Relaxed structures from a DFT study of ZrP (P63/mmc)

They can include metastable forms and reference structures, such as a clean host or a free molecule. Learned potentials proposed many of the starting structures, and made any amorphous part.

A crystal (ZrP), relaxed in rev-vdW-DF2:
{"group": "P6_3/mmc", "cell": {"a": 3.693, "c": 12.555}, "sites": [["P", "2a", 0, 0, 0], ["P", "2d", "1/3", "2/3", 0.75], ["Zr", "4f", "1/3", "2/3", 0.1158]]}

A crystal (1 P and 1 Zr atoms), relaxed in rev-vdW-DF2:
2
Lattice="0 2.6372 2.6372 2.6372 0 2.6372 2.6372 2.6372 0" pbc="T T T"
P 0 0 0
Zr 2.637 2.637 2.637
